Relaxed surfaces of DyMgB5O10 (P21/c)

Miller indices refer to the conventional cell with roughly a = 8.6 Å, b = 7.7 Å, c = 12.4 Å, beta = 130.6°. A slab's termination, or an adsorbate's site, needn't be the most stable one. Unless it was free, the lattice is the bulk crystal's, which may come from another functional.

A (10-1) slab with H added as an adsorbate (20 B, 4 Dy, 1 H, 4 Mg and 40 O atoms, net moment 1 μB), relaxed in RPBE with the first 43 atoms held:
69
Lattice="7.7232 0 0 0 9.4776 0 0 0 24.6406" pbc="T T F"
O 5.701 7.186 6.479
O 3.373 6.286 6.62
O 1.214 5.214 6.686
O 5.588 0.111 6.95
B 6.29 8.374 6.892
B 2.481 5.308 7.101
B 4.518 6.707 7.309
Mg 7.376 6.094 7.396
O 7.554 8.244 7.425
B 4.427 9.436 7.794
O 3.025 4.423 8.142
O 4.02 8.164 8.128
O 5.098 5.772 8.26
O 0.645 0.925 8.367
O 4.013 1.141 8.355
Dy 6.307 1.964 8.72
B 0.241 9.063 8.658
O 0.175 3.547 8.947
B 4.135 4.959 9.041
Dy 2.201 2.299 9.276
O 0.301 5.923 9.345
O 1.128 8.225 9.453
O 6.593 9.244 9.486
B 0.679 4.62 9.626
O 4.746 3.714 9.653
Mg 3.202 8.036 10.005
O 3.575 5.851 10.127
B 0.6 7.092 10.222
B 6.197 8.391 10.508
O 1.668 4.359 10.587
O 6.039 2.237 10.938
O 7.066 7.407 10.948
O 2.752 0.57 10.995
B 5.197 3.528 11.062
B 2.526 5.476 11.078
O 4.971 8.433 11.146
O 0.657 1.597 11.192
O 1.684 6.766 11.202
B 1.526 0.612 11.633
O 6.055 4.645 11.553
B 7.124 1.912 11.918
O 4.148 3.152 12.013
Mg 4.521 0.968 12.136
B 7.025 4.383 12.514
O 2.963 5.259 12.491
O 6.599 0.783 12.685
O 1.144 9.259 12.67
O 7.415 3.091 12.826
Dy 5.558 6.79 12.819
B 3.575 4.028 13.068
O 7.483 5.462 13.209
B 7.517 9.442 13.488
Dy 1.418 6.96 13.551
O 3.745 7.878 13.782
O 7.092 8.099 13.78
O 2.678 3.16 13.854
O 3.726 0.839 14.026
O 4.698 4.58 14.007
B 3.297 9.029 14.352
O 0.193 0.802 14.712
Mg 0.732 3.212 14.683
B 3.275 2.167 14.78
B 5.14 3.739 15.034
B 1.44 0.643 15.244
O 2.14 8.893 15.18
O 4.446 2.651 15.462
O 6.422 3.935 15.632
H 6.75 4.858 15.591
O 2.106 1.794 15.663

A (10-1) slab with H added as an adsorbate (20 B, 4 Dy, 1 H, 4 Mg and 40 O atoms, net moment 1 μB), relaxed in RPBE with the first 43 atoms held:
69
Lattice="7.7232 0 0 0 9.4776 0 0 0 24.6406" pbc="T T F"
O 5.701 7.186 6.479
O 3.373 6.286 6.62
O 1.214 5.214 6.686
O 5.588 0.111 6.95
B 6.29 8.374 6.892
B 2.481 5.308 7.101
B 4.518 6.707 7.309
Mg 7.376 6.094 7.396
O 7.554 8.244 7.425
B 4.427 9.436 7.794
O 3.025 4.423 8.142
O 4.02 8.164 8.128
O 5.098 5.772 8.26
O 0.645 0.925 8.367
O 4.013 1.141 8.355
Dy 6.307 1.964 8.72
B 0.241 9.063 8.658
O 0.175 3.547 8.947
B 4.135 4.959 9.041
Dy 2.201 2.299 9.276
O 0.301 5.923 9.345
O 1.128 8.225 9.453
O 6.593 9.244 9.486
B 0.679 4.62 9.626
O 4.746 3.714 9.653
Mg 3.202 8.036 10.005
O 3.575 5.851 10.127
B 0.6 7.092 10.222
B 6.197 8.391 10.508
O 1.668 4.359 10.587
O 6.039 2.237 10.938
O 7.066 7.407 10.948
O 2.752 0.57 10.995
B 5.197 3.528 11.062
B 2.526 5.476 11.078
O 4.971 8.433 11.146
O 0.657 1.597 11.192
O 1.684 6.766 11.202
B 1.526 0.612 11.633
O 6.055 4.645 11.553
B 7.124 1.912 11.918
O 4.148 3.152 12.013
Mg 4.521 0.968 12.136
B 7.021 4.364 12.51
O 3 5.288 12.482
O 6.583 0.773 12.671
O 1.139 9.272 12.682
O 7.41 3.079 12.826
Dy 5.533 6.78 12.831
B 3.589 4.043 13.053
O 7.522 5.406 13.242
Dy 1.422 7.012 13.531
B 7.471 9.427 13.503
O 7.067 8.06 13.734
O 2.65 3.229 13.823
O 3.73 7.948 13.778
O 3.684 0.912 14.034
O 4.728 4.554 13.995
B 3.265 9.096 14.358
Mg 0.777 3.69 14.615
O 0.064 0.695 14.757
B 3.168 2.22 14.774
B 5.085 3.718 15.047
B 1.337 0.679 15.216
O 2.113 8.958 15.181
O 4.298 2.717 15.536
O 1.954 1.874 15.578
O 6.375 3.884 15.639
H 6.393 3.323 16.435

A (10-1) slab (20 B, 4 Dy, 4 Mg and 40 O atoms), relaxed in RPBE with the first 43 atoms held:
68
Lattice="7.7232 0 0 0 9.4776 0 0 0 24.6406" pbc="T T F"
O 5.701 7.186 6.479
O 3.373 6.286 6.62
O 1.214 5.214 6.686
O 5.588 0.111 6.95
B 6.29 8.374 6.892
B 2.481 5.308 7.101
B 4.518 6.707 7.309
Mg 7.376 6.094 7.396
O 7.554 8.244 7.425
B 4.427 9.436 7.794
O 3.025 4.423 8.142
O 4.02 8.164 8.128
O 5.098 5.772 8.26
O 0.645 0.925 8.367
O 4.013 1.141 8.355
Dy 6.307 1.964 8.72
B 0.241 9.063 8.658
O 0.175 3.547 8.947
B 4.135 4.959 9.041
Dy 2.201 2.299 9.276
O 0.301 5.923 9.345
O 1.128 8.225 9.453
O 6.593 9.244 9.486
B 0.679 4.62 9.626
O 4.746 3.714 9.653
Mg 3.202 8.036 10.005
O 3.575 5.851 10.127
B 0.6 7.092 10.222
B 6.197 8.391 10.508
O 1.668 4.359 10.587
O 6.039 2.237 10.938
O 7.066 7.407 10.948
O 2.752 0.57 10.995
B 5.197 3.528 11.062
B 2.526 5.476 11.078
O 4.971 8.433 11.146
O 0.657 1.597 11.192
O 1.684 6.766 11.202
B 1.526 0.612 11.633
O 6.055 4.645 11.553
B 7.124 1.912 11.918
O 4.148 3.152 12.013
Mg 4.521 0.968 12.136
B 7.044 4.384 12.514
O 2.977 5.29 12.487
O 6.595 0.778 12.687
O 1.13 9.237 12.655
O 7.421 3.08 12.796
Dy 5.522 6.705 12.863
B 3.589 4.044 13.1
O 7.549 5.457 13.193
Dy 1.417 7.039 13.421
B 7.483 9.417 13.483
O 3.709 7.862 13.783
O 7.079 8.077 13.773
O 2.626 3.231 13.88
O 3.703 0.839 14.011
O 4.699 4.581 13.999
B 3.297 9.044 14.346
O 0.17 0.758 14.716
Mg 0.346 2.908 14.745
B 3.205 2.296 14.831
B 5.242 3.695 15.039
B 1.434 0.629 15.25
O 2.136 8.892 15.192
O 4.351 2.717 15.519
O 6.509 3.79 15.455
O 2.022 1.817 15.661

A (023) slab (100 B, 20 Dy, 20 Mg and 200 O atoms), relaxed in r2SCAN:
340
Lattice="8.5193 0 0 1.1953 29.3991 0 0 0 27.2605" pbc="T T F"
O 6.481 11.016 7.298
O 4.864 9.169 7.387
O 4.672 21.361 7.68
O 4.859 26.055 7.731
O 2.773 3.59 7.856
O 4.191 5.924 7.854
B 5.91 9.942 7.871
O 1.975 7.663 8.012
O 2.715 11.404 7.986
O 7.278 19.418 8.005
O 8.33 1.981 8.107
O 8.503 22.756 8.082
O 9.484 28.97 8.141
O 5.214 3.697 8.227
Mg 3.072 9.485 8.213
B 6.52 18.326 8.226
B 3.89 3.045 8.283
B 5.114 5.112 8.386
Mg 5.298 7.616 8.448
O 7.175 17.102 8.424
O 3.252 24.31 8.353
B 0.282 0.833 8.53
O 5.185 18.417 8.517
B 7.388 23.39 8.475
Dy 3.17 20.067 8.606
O 9.327 20.522 8.639
O 7.517 24.82 8.649
B 4.293 25.191 8.561
B 3.45 12.225 8.661
O 4.731 15.972 8.713
O 8.767 26.787 8.671
Dy 2.225 5.501 8.755
O 2.972 17.682 8.844
B 5.315 21.721 8.778
B 1.189 27.831 8.828
B 4.136 0.402 8.919
O 3.847 1.744 8.852
O 6.394 14.203 8.854
O 6.224 22.817 8.883
Mg 7.022 2.952 9.038
B 1.19 8.04 9.045
Dy 6.937 12.109 9.046
O 3.021 13.563 9.035
B 8.282 19.628 9.017
B 9.281 21.933 8.967
O 2.187 22.273 8.986
O 4.404 28.789 9.003
O 6.076 5.832 9.097
B 4.311 17.286 9.094
B 8.695 25.442 9.114
Dy 6.232 26.91 9.14
O 6.638 29.377 9.064
O 6.392 9.552 9.162
Mg 1.409 14.66 9.163
B 8.308 17.176 9.185
O 4.663 11.927 9.293
B 5.786 15.307 9.298
B 2.9 23.392 9.305
O 1.303 0.747 9.508
O 8.912 18.36 9.459
O 0.323 7.128 9.611
O 1.438 9.27 9.597
O 2.258 27.714 9.712
O 8.889 16.101 9.786
O 4.219 8.251 9.938
O 4.85 25.228 9.867
B 3.184 28.913 9.854
O 4.906 21.081 9.98
O 8.786 13.384 10.086
O 9.45 24.923 10.068
O 3.679 4.145 10.172
O 7.628 4.542 10.214
B 3.378 14.066 10.303
O 7.508 20.073 10.255
B 5.926 0.382 10.423
O 6.716 1.586 10.445
O 8.693 11.095 10.402
O 8.695 22.129 10.365
B 6.588 5.551 10.463
O 6.172 15.747 10.605
O 4.48 17.481 10.62
O 3.427 23.453 10.592
O 2.649 6.611 10.665
B 0.789 12.282 10.72
O 2.657 19.682 10.706
B 0.76 9.799 10.784
B 4.599 12.01 10.758
O 2.657 15.109 10.776
Dy 2.399 2.368 10.914
B 8.335 7.412 10.95
B 3.655 7.503 10.897
Dy 2.14 17.473 10.922
Mg 5.66 19.376 10.854
B 7.783 21.235 10.899
O 7.913 28.637 10.872
B 4.34 24.535 11.011
O 1.353 4.701 11.15
O 7.015 6.802 11.132
O 4.2 13.386 11.145
O 0.183 2.698 11.191
O 8.227 8.857 11.236
O 3.766 10.95 11.226
O 5.977 11.788 11.203
Mg 7.869 14.928 11.24
O 7.176 26 11.179
O 5.521 27.603 11.239
O 4.71 0.606 11.294
B 8.528 4.141 11.292
B 4.487 4.193 11.269
Dy 5.84 9.307 11.329
Mg 1.765 26.226 11.279
O 3.635 29.083 11.259
O 5.58 5.003 11.379
B 5.452 16.735 11.4
B 7.628 1.806 11.585
O 1.838 12.357 11.578
Mg 4.174 21.874 11.742
Dy 7.803 23.868 11.677
B 5.025 28.878 11.708
B 1.831 5.968 11.767
B 1.97 20.049 11.796
O 5.386 23.897 11.83
O 3.537 25.515 11.81
B 8.937 28.769 11.754
O 1.694 9.972 11.926
O 6.355 17.781 11.923
B 6.575 26.961 11.888
B 2.584 11.134 12.029
O 7.142 21.639 12.022
O 8.238 0.59 12.08
O 0.716 6.888 12.065
O 4.172 7.636 12.146
O 0.984 19.191 12.243
O 4.126 3.338 12.294
O 9.575 27.732 12.359
O 7.283 13.386 12.495
O 4.805 15.978 12.512
O 2.287 21.195 12.458
O 7.961 4.444 12.602
B 6.415 12.219 12.556
O 8.284 16.625 12.646
O 4.975 20.158 12.594
O 6.803 2.358 12.696
O 9.351 25.164 12.825
O 2.718 5.811 12.906
O 2.196 1.712 13.024
O 7.19 11.037 12.994
Dy 3.097 14.26 13.091
B 7.184 17.517 13.068
O 3.349 18.435 13.106
B 3.835 25.871 13.107
Mg 4.923 1.602 13.183
B 7.014 3.612 13.171
Mg 1.025 8.584 13.245
O 0.727 14.548 13.157
O 9.38 22.902 13.183
O 6.896 27.322 13.172
O 5.007 28.921 13.172
B 3.611 6.924 13.281
B 5.335 23.95 13.321
O 2.994 11.491 13.442
B 4.382 19.262 13.446
O 6.541 8.42 13.45
O 4.867 10.017 13.451
O 5.269 12.433 13.494
O 2.053 16.481 13.458
B 1.432 24.115 13.451
B 8.214 13.59 13.607
B 0.67 15.977 13.594
B 9.047 19.276 13.629
B 1.503 21.663 13.617
Dy 2.661 28.974 13.568
Dy 7.055 6.279 13.656
O 4.448 22.82 13.729
B 8.285 11.138 13.772
B 5.335 15.991 13.777
O 7.663 18.772 13.765
O 6.723 23.762 13.781
O 4.85 25.236 13.772
O 3.176 26.833 13.773
B 4.382 11.303 13.902
B 6.105 28.329 13.943
Mg 3.598 4.252 14.041
O 8.856 12.351 14.04
Mg 8.691 26.669 13.979
B 1.508 2.242 14.053
O 4.71 6.332 14.051
O 2.821 7.931 14.051
B 5.882 9.382 14.116
O 6.368 16.818 14.118
O 8.989 20.705 14.066
Dy 6.619 20.993 14.132
O 6.325 4.142 14.199
B 2.532 17.736 14.155
O 2.526 24.216 14.229
O 5.803 0.043 14.317
O 8.885 10.089 14.398
O 1.719 3.496 14.528
O 0.561 1.41 14.621
O 4.741 15.095 14.63
O 1.432 18.628 14.577
O 4.912 19.275 14.711
O 2.434 21.867 14.728
B 3.301 23.034 14.667
O 7.429 14.058 14.765
O 4.396 2.516 14.929
O 8.661 7.521 14.865
O 8.732 16.062 14.981
O 0.284 5.264 15.144
O 5.545 27.617 15.077
O 2.574 13.614 15.201
B 7.133 24.119 15.194
O 9 28.365 15.158
B 3.142 8.292 15.335
O 3.361 17.472 15.3
O 8.023 25.281 15.297
O 6.18 9.738 15.413
O 4.331 11.356 15.393
B 7.746 15.204 15.427
B 4.692 6.375 15.515
B 0.78 6.484 15.47
Dy 1.914 11.385 15.547
Mg 5.542 13.379 15.481
B 7.885 29.285 15.457
B 0.894 4.048 15.638
O 7.879 22.896 15.645
O 2.941 0.851 15.844
B 4.265 18.518 15.824
B 8.512 1.713 15.931
O 3.811 5.248 15.929
Mg 7.952 9.027 15.944
Dy 3.876 25.946 15.895
B 4.034 1.661 15.954
O 8.338 3.156 16.033
O 6.082 6.17 15.964
O 4.195 7.65 15.985
O 2.54 9.253 16.044
Mg 1.848 20.325 15.983
O 3.74 23.465 16.021
O 5.95 24.303 15.997
O 1.49 26.396 15.987
O 7.168 1.153 16.074
O 5.517 21.867 16.078
O 2.702 28.451 16.091
B 5.377 10.718 16.213
Dy 6.122 3.486 16.309
B 1.934 14.018 16.325
Dy 7.577 17.78 16.301
B 1.381 27.841 16.273
B 6.062 27.75 16.326
O 1.804 6.616 16.351
Mg 4.057 15.877 16.369
O 7.06 20.144 16.447
B 8.956 25.454 16.439
O 7.06 15.571 16.517
B 8.928 22.971 16.503
B 5.117 23.243 16.465
O 6.29 11.8 16.631
O 5.237 17.772 16.603
O 3.545 19.506 16.618
O 7.068 28.642 16.558
B 1.933 0.303 16.76
O 1.805 4.268 16.779
B 2.596 5.472 16.801
O 1.024 24.158 16.821
O 1.022 13.124 16.858
B 6.339 21.187 16.92
O 0.893 1.312 17.01
O 2.209 15.18 16.968
O 4.842 1.709 17.051
O 0.931 21.87 17.137
O 8.786 10.33 17.155
O 4.811 14.172 17.244
O 5.498 27.002 17.285
B 6.533 6.341 17.369
O 4.867 10.025 17.357
O 0.828 19.152 17.437
O 7.458 7.539 17.511
O 8.278 25.983 17.627
O 9.394 28.125 17.613
O 7.219 5.107 17.715
O 0.804 16.893 17.764
B 6.816 11.861 17.919
B 3.93 19.946 17.925
O 5.054 23.326 17.93
B 1.409 18.077 18.038
O 2.445 0.022 18.126
Dy 3.485 8.343 18.083
B 1.022 9.811 18.109
B 5.406 17.967 18.129
Mg 8.308 20.593 18.06
O 3.324 25.701 18.061
Mg 1.499 2.902 18.186
O 3.079 5.876 18.16
O 5.312 6.464 18.22
O 7.529 12.98 18.237
B 1.435 15.625 18.206
O 6.695 21.69 18.188
Dy 2.78 23.144 18.177
B 8.526 27.213 18.178
B 4.385 5.452 18.304
O 3.493 12.437 18.34
B 8.955 13.32 18.256
O 4.675 4.11 18.372
B 8.528 7.422 18.395
B 4.402 13.532 18.446
O 6.744 17.571 18.38
O 3.322 21.05 18.369
Dy 6.296 0.353 18.469
O 4.986 19.281 18.51
O 0.95 8.466 18.553
O 2.199 10.433 18.574
O 8.909 14.731 18.585
Dy 6.547 15.186 18.617
B 6.267 23.028 18.562
B 8.24 5.021 18.693
B 5.424 10.062 18.663
B 2.329 11.863 18.748
O 4.532 16.836 18.707
B 3.408 0.742 18.838
O 2.542 18.151 18.799
Mg 4.419 27.637 18.775
B 4.631 2.809 18.94
O 6.465 10.943 18.87
O 3.308 2.157 18.996
B 3.197 16.927 18.998
Mg 6.645 25.768 19.011
O 0.192 3.873 19.116
O 8.752 6.283 19.083
O 1.214 12.497 19.142
O 2.439 15.835 19.219
O 7.002 23.849 19.237
O 7.742 27.59 19.211
O 5.749 2.264 19.367
B 3.807 25.311 19.352
O 5.526 29.329 19.369
O 4.857 9.198 19.492
O 5.044 13.892 19.543
O 4.852 26.084 19.836
O 3.235 24.237 19.925

A (10-1) slab (40 B, 8 Dy, 8 Mg and 80 O atoms), relaxed in r2SCAN:
136
Lattice="7.5731 0 0 0 9.3484 0 0 0 32.9567" pbc="T T F"
O 5.558 7.087 7.704
O 3.235 6.243 7.881
O 1.087 5.18 7.955
B 6.201 8.215 8.128
O 5.526 0.083 8.217
B 2.343 5.285 8.35
B 4.382 6.663 8.545
Mg 7.09 5.933 8.718
O 7.427 8.039 8.689
B 4.375 9.273 9.052
O 2.887 4.414 9.372
O 3.966 8.01 9.368
O 4.981 5.686 9.455
O 0.725 0.821 9.577
O 3.983 1.081 9.625
Dy 6.259 1.863 9.819
B 0.292 8.857 9.885
O 0.2 3.435 10.133
B 4.024 4.877 10.209
Dy 2.216 2.234 10.53
O 0.261 5.77 10.61
O 4.612 3.603 10.715
O 1.125 8.014 10.71
O 6.521 9.084 10.678
B 0.674 4.49 10.831
Mg 3.102 7.885 11.234
O 3.523 5.744 11.356
B 0.581 6.907 11.498
B 6.091 8.251 11.67
O 1.654 4.228 11.783
O 5.932 2.17 11.989
O 2.664 0.444 12.119
B 5.062 3.392 12.075
O 6.895 7.264 12.164
O 4.858 8.327 12.24
O 0.653 1.544 12.313
B 2.464 5.349 12.284
O 1.616 6.556 12.481
O 5.839 4.522 12.586
B 1.451 0.509 12.749
B 6.978 1.886 12.988
O 3.981 2.959 12.969
Mg 4.438 0.832 13.113
B 6.815 4.324 13.555
O 2.982 5.079 13.658
O 1.004 9.036 13.746
O 6.431 0.801 13.777
O 7.275 3.065 13.829
Dy 5.213 6.499 13.813
B 3.537 3.775 14.107
O 7.218 5.407 14.24
O 3.445 7.769 14.468
B 7.366 0.042 14.577
O 3.505 0.754 14.915
O 2.634 2.997 14.939
O 4.742 4.164 14.935
Dy 1.45 6.655 14.854
O 6.818 8.077 14.987
B 3.033 8.843 15.163
Mg 0.682 2.984 15.628
O 0.228 0.875 15.718
B 3.192 1.934 15.771
B 5.211 3.348 15.927
O 2.05 8.638 16.12
O 5.399 6.64 16.17
B 6.278 7.821 16.331
O 4.449 2.314 16.407
O 1.138 4.821 16.431
O 6.435 3.438 16.525
O 3.124 5.945 16.549
B 1.295 0.438 16.626
O 2.174 1.619 16.786
O 5.523 8.969 16.836
B 2.362 4.911 17.03
B 4.381 6.325 17.185
O 7.346 7.384 17.238
Mg 6.891 5.275 17.328
B 4.54 8.765 17.794
O 0.755 0.182 17.97
O 2.831 4.096 18.022
O 4.939 5.262 18.018
O 4.068 7.505 18.042
Dy 6.123 1.604 18.103
B 0.207 8.217 18.38
O 4.128 0.49 18.489
O 0.355 2.852 18.717
B 4.036 4.484 18.85
Dy 2.36 1.761 19.143
O 0.298 5.194 19.127
O 1.142 7.458 19.179
O 6.569 8.572 19.21
O 4.591 3.18 19.299
B 0.758 3.935 19.402
Mg 3.135 7.428 19.843
O 3.592 5.301 19.987
B 0.595 6.374 19.968
B 6.123 7.75 20.208
O 1.734 3.737 20.371
O 5.957 1.703 20.476
O 6.92 6.716 20.644
B 5.109 2.911 20.673
O 2.715 9.28 20.717
O 0.678 0.996 20.793
O 4.909 7.816 20.838
B 2.511 4.868 20.882
O 1.641 6.089 20.968
O 5.919 4.032 21.174
B 1.482 0.008 21.287
B 6.992 1.352 21.459
O 4.05 2.515 21.6
Mg 4.472 0.374 21.723
B 6.899 3.77 22.126
O 6.448 0.245 22.247
O 2.961 4.656 22.242
O 7.312 2.489 22.347
O 1.052 8.523 22.279
Dy 5.357 6.025 22.426
B 3.549 3.382 22.748
O 7.373 4.824 22.824
Dy 1.314 6.396 23.138
B 7.281 8.751 23.072
O 3.59 7.178 23.332
O 6.849 7.438 23.379
O 2.592 2.573 23.502
O 3.608 0.249 23.589
O 4.686 3.845 23.584
B 3.198 8.335 23.905
Mg 0.483 2.327 24.239
O 0.146 0.22 24.267
B 3.191 1.597 24.412
B 5.23 2.974 24.607
O 2.048 8.176 24.74
B 1.372 0.044 24.828
O 6.486 3.079 25.002
O 4.338 2.016 25.076
O 2.015 1.172 25.252

A (11-1) slab (40 B, 8 Dy, 8 Mg and 80 O atoms), relaxed in r2SCAN:
136
Lattice="9.3484 0 0 -0.5446 11.3856 0 0 0 27.2985" pbc="T T F"
O 7.156 6.741 7.673
Dy 1.877 8.634 8.265
Mg 5.42 6.776 8.478
O 3.079 10.351 8.49
O 5.762 0.199 8.604
O 8.943 8.039 8.737
O 0.258 1.39 8.84
B 7.784 7.028 8.826
O 3.488 7.173 8.794
O 9.144 3.785 8.931
O 5.216 9.208 8.971
B 8.713 9.365 9.037
O 0.459 10.164 8.951
B 4.375 10.362 9.101
Mg 7.87 0.536 9.207
B 5.451 1.384 9.178
B 0.5 2.646 9.276
O 7.501 9.903 9.361
O 6.501 2.209 9.47
O 4.21 1.664 9.747
B -0.121 4.921 9.712
O 5.382 5.189 9.655
O 8.281 5.897 9.737
B 6.345 9.029 9.845
O 3.118 4.457 9.914
O 6.764 7.643 9.864
Dy 2.137 0.405 10.035
B 3.369 7.464 10.123
O 1.541 2.728 10.186
B 4.346 4.748 10.385
O 2.242 8.24 10.389
O 0.913 5.028 10.621
O 4.114 10.642 10.565
B 2.016 4.02 10.703
B 6.791 2.258 10.913
O 7.802 1.219 11.093
B 4.345 1.65 11.167
O 4.188 7.145 11.152
O 6.065 9.466 11.236
O 7.224 3.559 11.359
Dy 6.555 5.934 11.457
B 4.975 10.238 11.527
O 5.578 1.873 11.717
B 1.835 8.667 11.735
O 1.498 10.091 11.696
O 4.594 4.647 11.779
O 3.26 1.321 11.858
O 0.601 0.534 11.993
O 0.674 7.798 12.052
B 8.673 1.234 12.244
O 2.306 3.946 12.158
B 8.262 3.695 12.256
B 8.783 8.31 12.313
O 8.592 9.686 12.381
B 0.377 10.592 12.514
O 9.069 2.64 12.555
Mg 0.911 5.797 12.605
B 3.748 7.274 12.596
O 7.713 7.542 12.572
B 3.478 4.674 12.705
O 8.398 4.954 12.748
O 2.89 8.461 12.712
O 4.842 10.571 12.854
O 2.976 6.063 12.973
O 5.012 7.407 13.332
O 7.91 0.688 13.401
Mg 5.817 1.094 13.628
Dy 6.652 9.254 13.646
Dy 2.152 2.132 13.653
Mg 2.987 10.292 13.67
O 0.894 10.698 13.897
O 3.791 3.979 13.966
O 5.827 5.323 14.325
O 3.961 0.815 14.445
O 5.914 2.925 14.587
O 0.406 6.431 14.551
B 5.326 6.711 14.593
O 1.09 3.844 14.726
B 5.056 4.111 14.703
Mg 7.892 5.588 14.694
O -0.265 8.745 14.744
B 8.427 0.794 14.784
O 0.212 1.7 14.917
B 0.021 3.076 14.985
B 0.542 7.691 15.042
O 6.498 7.44 15.141
B 0.131 10.152 15.054
O 8.13 3.588 15.246
O 8.203 10.852 15.306
O 5.544 10.065 15.44
O 4.209 6.739 15.519
O 7.306 1.295 15.602
B 6.969 2.719 15.563
O 3.226 9.513 15.581
B 3.829 1.148 15.772
Dy 2.249 5.452 15.841
O 1.579 7.826 15.94
O 2.739 1.92 16.062
O 4.616 4.241 16.146
B 4.458 9.736 16.131
O 1.001 10.167 16.205
B 2.013 9.128 16.386
B 6.787 7.365 16.595
O 4.69 0.744 16.733
O 7.891 6.358 16.678
O 6.561 3.145 16.91
B 4.458 6.637 16.914
O 7.263 8.658 17.112
B 5.435 3.922 17.175
Dy 6.666 10.981 17.263
O 2.04 3.743 17.434
O 5.686 6.928 17.385
B 2.458 2.357 17.453
O 0.522 5.488 17.561
O 3.422 6.197 17.644
B 8.925 6.464 17.586
O 4.594 9.722 17.552
O 2.303 9.176 17.828
O 1.303 1.482 17.938
B 8.304 8.739 18.023
B 3.353 10.002 18.121
Mg 0.934 10.85 18.091
B 4.429 1.024 18.198
O 8.345 1.222 18.348
B 0.091 2.021 18.262
O 3.587 2.177 18.327
O -0.34 7.601 18.367
O 5.316 4.213 18.505
B 1.02 4.357 18.473
O 8.545 9.995 18.459
O -0.139 3.346 18.561
O 3.041 11.186 18.694
O 5.725 1.035 18.808
Mg 3.384 4.61 18.82
Dy 6.927 2.751 19.033
O 1.648 4.645 19.626

A (10-2) slab (40 B, 8 Dy, 8 Mg and 80 O atoms), relaxed in r2SCAN:
136
Lattice="7.5731 0 0 0 13.0443 0 0 0 26.6973" pbc="T T F"
O 1.064 4.282 7.712
O 2.723 10.804 7.712
B 2.316 3.855 8.075
B 1.471 10.377 8.075
Dy 2.313 0.001 8.158
O 0.433 1.196 8.172
Dy 1.473 6.523 8.158
O 3.353 7.718 8.172
O 2.761 2.575 8.295
O 3.208 4.905 8.292
O 1.025 9.098 8.295
O 0.579 11.427 8.292
O 5.573 5.543 8.602
O 5.787 12.066 8.602
O 4.388 0.981 8.667
O 6.971 7.503 8.667
Mg 6.926 3.888 8.756
Mg 4.434 10.41 8.756
O 4.954 3.353 9.005
O 6.406 9.875 9.005
B 4.466 4.743 9.07
B 6.894 11.266 9.07
B 3.979 2.293 9.162
B 7.38 8.816 9.162
B 0.722 1.568 9.401
B 6.313 6.465 9.444
B 3.064 8.09 9.401
B 5.047 12.987 9.444
O 7.486 5.598 9.946
O 3.874 12.12 9.946
O 1.661 0.754 10.095
O 0.307 2.697 10.055
O 2.125 7.277 10.095
O 3.48 9.219 10.055
O 4.076 5.086 10.487
O 7.283 11.608 10.487
O 5.838 0.477 10.564
O 3.539 2.242 10.602
O 5.521 6.999 10.564
O 0.247 8.764 10.602
B 2.523 1.335 11.123
B 4.518 6.215 11.132
B 1.264 7.857 11.123
B 6.842 12.737 11.132
B 0.224 5.459 11.373
B 3.562 11.981 11.373
B 0.63 2.999 11.477
B 3.156 9.521 11.477
O 1.157 4.363 11.555
O 2.629 10.885 11.555
Mg 3.147 3.931 11.909
Mg 0.64 10.453 11.909
O 3.088 0.241 11.951
O 1.684 2.13 12.036
O 0.699 6.763 11.951
O 2.103 8.652 12.036
O 6.544 5.17 12.134
O 4.816 11.693 12.134
O 6.953 2.827 12.205
O 4.407 9.349 12.205
O 7.293 0.045 12.355
B 6.124 3.899 12.418
O 4.067 6.567 12.355
B 5.236 10.422 12.418
Dy 5.275 1.127 12.874
O 4.891 3.55 12.879
Dy 6.085 7.649 12.874
O 6.468 10.072 12.879
Dy 1.488 0.577 13.823
O 2.682 4.676 13.818
Dy 2.298 7.099 13.823
O 1.105 11.198 13.818
O 3.506 1.659 14.342
B 1.449 4.326 14.279
O 0.28 8.181 14.342
B 2.337 10.848 14.279
O 0.62 5.399 14.493
O 3.166 11.921 14.493
O 1.029 3.055 14.563
O 2.757 9.577 14.563
O 6.874 1.462 14.746
O 5.889 6.096 14.661
O 4.485 7.985 14.746
O 5.471 12.618 14.661
Mg 4.426 4.295 14.789
Mg 6.933 10.817 14.789
O 6.416 3.863 15.142
O 4.944 10.385 15.142
B 6.943 5.227 15.221
B 4.417 11.749 15.221
B 7.349 2.767 15.325
B 4.011 9.289 15.325
B 6.309 0.369 15.575
B 3.055 2.011 15.565
B 5.051 6.891 15.575
B 0.731 8.533 15.565
O 2.052 1.227 16.133
O 4.034 5.984 16.095
O 1.735 7.749 16.133
O 7.326 12.506 16.095
O 3.497 3.14 16.21
O 0.29 9.662 16.21
O 5.448 0.949 16.602
O 7.266 5.529 16.642
O 5.912 7.471 16.602
O 4.093 12.051 16.642
O 0.087 2.628 16.751
O 3.699 9.15 16.751
B 4.509 0.136 17.296
B 1.26 1.761 17.253
B 6.851 6.658 17.296
B 2.526 8.283 17.253
B 3.594 5.932 17.535
B 0.193 12.454 17.535
B 3.107 3.482 17.627
B 0.679 10.004 17.627
O 2.619 4.873 17.693
O 1.167 11.395 17.693
Mg 0.647 4.337 17.941
Mg 3.139 10.86 17.941
O 0.602 0.723 18.031
O 3.185 7.245 18.031
O 2 2.682 18.096
O 1.786 9.205 18.096
O 4.366 3.321 18.406
O 4.812 5.65 18.402
O 6.994 9.843 18.406
O 6.548 12.173 18.402
O 4.22 0.508 18.525
Dy 6.1 1.703 18.539
O 7.14 7.03 18.525
Dy 5.26 8.225 18.539
B 5.257 4.371 18.622
B 6.102 10.893 18.622
O 6.509 3.944 18.985
O 4.85 10.466 18.985
